Relaxed structures from a DFT study of CH3I adsorbed on W(110)

They can include metastable forms and reference structures, such as a clean host or a free molecule. Learned potentials proposed many of the starting structures, and made any amorphous part.

A slab (CH3IW64), relaxed in rev-vdW-DF2 with the first 32 atoms held:
69
Lattice="10.9878 0 0 -3.6626 10.3594 0 0 0 25" pbc="T T F"
W 0 0 6
W 2.747 0 6
W 5.494 0 6
W 8.241 0 6
W -0.916 2.59 6
W 1.831 2.59 6
W 4.578 2.59 6
W 7.325 2.59 6
W -1.831 5.18 6
W 0.916 5.18 6
W 3.663 5.18 6
W 6.41 5.18 6
W -2.747 7.769 6
W 0 7.769 6
W 2.747 7.769 6
W 5.494 7.769 6
W 0.916 1.295 8.243
W 3.663 1.295 8.243
W 6.41 1.295 8.243
W 9.156 1.295 8.243
W 0 3.885 8.243
W 2.747 3.885 8.243
W 5.494 3.885 8.243
W 8.241 3.885 8.243
W -0.916 6.475 8.243
W 1.831 6.475 8.243
W 4.578 6.475 8.243
W 7.325 6.475 8.243
W -1.831 9.064 8.243
W 0.916 9.064 8.243
W 3.663 9.064 8.243
W 6.41 9.064 8.243
W 0.002 -0.001 10.488
W 2.749 -0.001 10.489
W 8.239 0.011 10.48
W -0.916 2.59 10.492
W 1.831 2.589 10.493
W 4.58 2.587 10.487
W 7.323 2.593 10.486
W -1.832 5.18 10.489
W 0.911 5.179 10.485
W 3.663 5.171 10.486
W 6.402 5.183 10.492
W -2.743 7.767 10.481
W -0.001 7.77 10.484
W 2.752 7.769 10.495
W 5.486 7.769 10.496
W 1.839 10.355 10.493
W 1.798 6.451 12.63
W 6.435 9.08 12.626
W 0.918 1.298 12.664
W 3.665 1.292 12.658
W 6.409 1.296 12.657
W 9.159 1.306 12.652
W -0.001 3.884 12.663
W 2.746 3.874 12.654
W 5.496 3.885 12.66
W 8.24 3.886 12.658
W 4.609 6.447 12.704
W -0.923 6.475 12.662
W 7.335 6.483 12.656
W -1.824 9.06 12.659
W 0.899 9.055 12.66
W 3.645 9.091 12.7
I 3.855 7.701 15.144
H 6.507 8.195 15.614
C 5.673 8.308 16.317
H 5.503 9.347 16.613
H 5.738 7.62 17.166

A slab (CH3IW64), relaxed in rev-vdW-DF2 with the first 32 atoms held:
69
Lattice="10.9878 0 0 -3.6626 10.3594 0 0 0 25" pbc="T T F"
W 0 0 6
W 2.747 0 6
W 5.494 0 6
W 8.241 0 6
W -0.916 2.59 6
W 1.831 2.59 6
W 4.578 2.59 6
W 7.325 2.59 6
W -1.831 5.18 6
W 0.916 5.18 6
W 3.663 5.18 6
W 6.41 5.18 6
W -2.747 7.769 6
W 0 7.769 6
W 2.747 7.769 6
W 5.494 7.769 6
W 0.916 1.295 8.243
W 3.663 1.295 8.243
W 6.41 1.295 8.243
W 9.156 1.295 8.243
W 0 3.885 8.243
W 2.747 3.885 8.243
W 5.494 3.885 8.243
W 8.241 3.885 8.243
W -0.916 6.475 8.243
W 1.831 6.475 8.243
W 4.578 6.475 8.243
W 7.325 6.475 8.243
W -1.831 9.064 8.243
W 0.916 9.064 8.243
W 3.663 9.064 8.243
W 6.41 9.064 8.243
W 5.494 0.001 10.489
W 8.241 0 10.492
W 1.829 2.597 10.495
W 4.572 2.596 10.492
W 7.322 2.591 10.486
W 10.061 2.588 10.481
W -1.825 5.174 10.493
W 0.918 5.176 10.495
W 3.671 5.183 10.486
W 6.412 5.179 10.487
W -2.746 7.768 10.489
W -0.001 7.771 10.484
W 2.747 7.774 10.485
W 5.495 7.77 10.493
W -3.661 10.358 10.489
W -0.912 10.357 10.481
W 0.909 1.266 12.625
W 1.842 6.514 12.63
W 3.657 1.282 12.657
W 6.408 1.295 12.658
W 9.148 1.289 12.652
W -0.031 3.894 12.698
W 2.782 3.863 12.706
W 5.494 3.883 12.66
W 8.239 3.885 12.658
W -0.912 6.494 12.66
W 4.588 6.479 12.654
W 7.329 6.473 12.658
W -1.825 9.059 12.659
W 0.913 9.072 12.662
W 3.663 9.066 12.663
W 6.407 9.062 12.665
I 1.357 4.159 15.143
H 0.888 1.513 15.704
C 1.443 2.238 16.31
H 2.505 1.99 16.394
H 0.966 2.442 17.274

A slab (CH3IW64), relaxed in rev-vdW-DF2 with the first 32 atoms held:
69
Lattice="10.9878 0 0 -3.6626 10.3594 0 0 0 25" pbc="T T F"
W 0 0 6
W 2.747 0 6
W 5.494 0 6
W 8.241 0 6
W -0.916 2.59 6
W 1.831 2.59 6
W 4.578 2.59 6
W 7.325 2.59 6
W -1.831 5.18 6
W 0.916 5.18 6
W 3.663 5.18 6
W 6.41 5.18 6
W -2.747 7.769 6
W 0 7.769 6
W 2.747 7.769 6
W 5.494 7.769 6
W 0.916 1.295 8.243
W 3.663 1.295 8.243
W 6.41 1.295 8.243
W 9.156 1.295 8.243
W 0 3.885 8.243
W 2.747 3.885 8.243
W 5.494 3.885 8.243
W 8.241 3.885 8.243
W -0.916 6.475 8.243
W 1.831 6.475 8.243
W 4.578 6.475 8.243
W 7.325 6.475 8.243
W -1.831 9.064 8.243
W 0.916 9.064 8.243
W 3.663 9.064 8.243
W 6.41 9.064 8.243
W 2.745 0.001 10.484
W 5.498 -0.001 10.495
W 8.233 0 10.496
W -0.914 2.589 10.488
W 1.833 2.589 10.489
W 4.586 2.585 10.493
W 7.323 2.601 10.48
W -1.831 5.18 10.492
W 0.915 5.179 10.493
W 3.664 5.177 10.487
W 6.407 5.183 10.486
W -2.748 7.769 10.489
W -0.004 7.769 10.485
W 2.747 7.761 10.486
W 5.486 7.773 10.492
W -3.659 10.357 10.481
W 9.182 1.311 12.626
W 0.882 9.041 12.63
W 0.923 1.291 12.659
W 3.645 1.286 12.66
W 6.392 1.321 12.7
W 0.002 3.889 12.664
W 2.75 3.882 12.658
W 5.494 3.886 12.657
W 8.243 3.895 12.651
W -0.916 6.474 12.663
W 1.831 6.464 12.654
W 4.58 6.475 12.66
W 7.325 6.476 12.658
W 3.693 9.037 12.705
W -1.839 9.065 12.662
W 6.419 9.073 12.657
I 2.937 10.293 15.144
H 9.247 0.455 15.607
C 8.415 0.551 16.316
H 8.234 1.585 16.623
H 4.831 10.215 17.157

A slab (CH3IW64), relaxed in rev-vdW-DF2 with the first 32 atoms held:
69
Lattice="10.9878 0 0 -3.6626 10.3594 0 0 0 25" pbc="T T F"
W 0 0 6
W 2.747 0 6
W 5.494 0 6
W 8.241 0 6
W -0.916 2.59 6
W 1.831 2.59 6
W 4.578 2.59 6
W 7.325 2.59 6
W -1.831 5.18 6
W 0.916 5.18 6
W 3.663 5.18 6
W 6.41 5.18 6
W -2.747 7.769 6
W 0 7.769 6
W 2.747 7.769 6
W 5.494 7.769 6
W 0.916 1.295 8.243
W 3.663 1.295 8.243
W 6.41 1.295 8.243
W 9.156 1.295 8.243
W 0 3.885 8.243
W 2.747 3.885 8.243
W 5.494 3.885 8.243
W 8.241 3.885 8.243
W -0.916 6.475 8.243
W 1.831 6.475 8.243
W 4.578 6.475 8.243
W 7.325 6.475 8.243
W -1.831 9.064 8.243
W 0.916 9.064 8.243
W 3.663 9.064 8.243
W 6.41 9.064 8.243
W 2.744 0.001 10.486
W 8.238 0.007 10.496
W 10.982 0.006 10.492
W -0.908 2.593 10.486
W 1.834 2.589 10.487
W 4.585 2.584 10.493
W 7.328 2.586 10.495
W -1.832 5.184 10.485
W 0.916 5.18 10.493
W 3.664 5.178 10.489
W 6.408 5.181 10.484
W -2.747 7.77 10.489
W 0 7.769 10.492
W 2.748 7.768 10.489
W 5.498 7.767 10.481
W 1.82 10.357 10.48
W 8.252 3.924 12.63
W 3.656 9.035 12.626
W 0.916 1.293 12.66
W 3.662 1.295 12.657
W 6.379 1.303 12.7
W 9.193 1.275 12.705
W 0.01 3.889 12.654
W 2.751 3.883 12.658
W 5.497 3.904 12.66
W -0.915 6.476 12.663
W 1.828 6.472 12.664
W 4.585 6.469 12.659
W 7.323 6.482 12.662
W -1.833 9.065 12.658
W 0.906 9.059 12.652
W 6.404 9.052 12.656
I 7.758 1.569 15.144
H 4.508 9.264 15.61
C 4.124 10.011 16.315
H 3.086 9.827 16.608
H 4.793 10.176 17.165

A slab (CH3IW64), relaxed in rev-vdW-DF2 with the first 32 atoms held:
69
Lattice="10.9878 0 0 -3.6626 10.3594 0 0 0 25" pbc="T T F"
W 0 0 6
W 2.747 0 6
W 5.494 0 6
W 8.241 0 6
W -0.916 2.59 6
W 1.831 2.59 6
W 4.578 2.59 6
W 7.325 2.59 6
W -1.831 5.18 6
W 0.916 5.18 6
W 3.663 5.18 6
W 6.41 5.18 6
W -2.747 7.769 6
W 0 7.769 6
W 2.747 7.769 6
W 5.494 7.769 6
W 0.916 1.295 8.243
W 3.663 1.295 8.243
W 6.41 1.295 8.243
W 9.156 1.295 8.243
W 0 3.885 8.243
W 2.747 3.885 8.243
W 5.494 3.885 8.243
W 8.241 3.885 8.243
W -0.916 6.475 8.243
W 1.831 6.475 8.243
W 4.578 6.475 8.243
W 7.325 6.475 8.243
W -1.831 9.064 8.243
W 0.916 9.064 8.243
W 3.663 9.064 8.243
W 6.41 9.064 8.243
W 2.745 0.002 10.484
W 5.492 0.004 10.49
W 8.241 0 10.492
W 1.827 2.592 10.491
W 4.576 2.592 10.489
W 7.321 2.59 10.49
W 10.067 2.58 10.479
W -1.83 5.178 10.493
W 0.916 5.179 10.49
W 3.659 5.183 10.491
W 6.407 5.181 10.484
W -2.739 7.764 10.492
W 0.002 7.769 10.492
W 2.754 7.777 10.479
W 5.496 7.769 10.489
W -3.661 10.357 10.489
W 8.226 3.88 12.644
W 0.915 9.08 12.644
W 0.923 1.294 12.658
W 3.658 1.3 12.66
W 6.407 1.296 12.662
W 9.155 1.292 12.653
W -0.001 3.856 12.674
W 2.763 3.874 12.663
W 5.487 3.888 12.66
W -0.95 6.499 12.68
W 1.859 6.486 12.672
W 4.582 6.468 12.659
W 7.325 6.467 12.66
W -1.824 9.067 12.66
W 3.664 9.066 12.654
W 6.411 9.064 12.656
I 0.565 5.413 15.036
H -1.958 6.022 16.122
H -0.917 7.521 16.174
C -0.998 6.457 16.413
H -0.68 6.202 17.427
